Relaxed structures from a DFT study of a 5-layer stack of MoS2 in AbA BcB CbC BaB AcA stacking; sites lettered from the bottom, anions in capitals

They can include metastable forms, forms that only their symmetry keeps from distorting, and reference structures, such as a clean host or a free molecule. Many lattices were held, and may come from another functional.

A free-standing sheet (5 Mo and 10 S atoms), relaxed in r2SCAN+rVV10:
15
Lattice="2.7463 -1.5856 0 2.7463 1.5856 0 0 0 43" pbc="T T F"
S 0 0 7.505
Mo 1.831 0 9.063
S 0 0 10.622
S 1.831 0 13.721
Mo 3.662 0 15.279
S 1.831 0 16.839
S 3.662 0 19.949
Mo 1.831 0 21.508
S 3.662 0 23.066
S 1.831 0 26.158
Mo 0 0 27.715
S 1.831 0 29.274
S 0 0 32.375
Mo 3.662 0 33.933
S 0 0 35.491

A free-standing sheet (5 Mo and 10 S atoms), relaxed in rev-vdW-DF2:
15
Lattice="2.7394 -1.5816 0 2.7394 1.5816 0 0 0 43" pbc="T T F"
S 0 0 7.591
Mo 1.826 0 9.161
S 0 0 10.734
S 1.826 0 13.752
Mo 3.653 0 15.323
S 1.826 0 16.896
S 3.653 0 19.937
Mo 1.826 0 21.51
S 3.653 0 23.082
S 1.826 0 26.1
Mo 0 0 27.671
S 1.826 0 29.244
S 0 0 32.262
Mo 3.653 0 33.833
S 0 0 35.405

A free-standing sheet (5 Mo and 10 S atoms), relaxed in optB86b-vdW:
15
Lattice="2.7376 -1.5805 0 2.7376 1.5805 0 0 0 43" pbc="T T F"
S 0 0 7.553
Mo 1.825 0 9.124
S 0 0 10.697
S 1.825 0 13.733
Mo 3.65 0 15.305
S 1.825 0 16.878
S 3.65 0 19.937
Mo 1.825 0 21.51
S 3.65 0 23.082
S 1.825 0 26.118
Mo 0 0 27.69
S 1.825 0 29.263
S 0 0 32.299
Mo 3.65 0 33.871
S 0 0 35.443

A free-standing sheet (5 Mo and 10 S atoms), relaxed in LDA:
15
Lattice="2.7023 -1.5602 0 2.7023 1.5602 0 0 0 43" pbc="T T F"
S 0 0 7.901
Mo 1.802 0 9.458
S 0 0 11.017
S 1.802 0 13.909
Mo 3.603 0 15.467
S 1.802 0 17.026
S 3.603 0 19.954
Mo 1.802 0 21.513
S 3.603 0 23.071
S 1.802 0 25.968
Mo 0 0 27.525
S 1.802 0 29.085
S 0 0 31.978
Mo 3.603 0 33.536
S 0 0 35.093
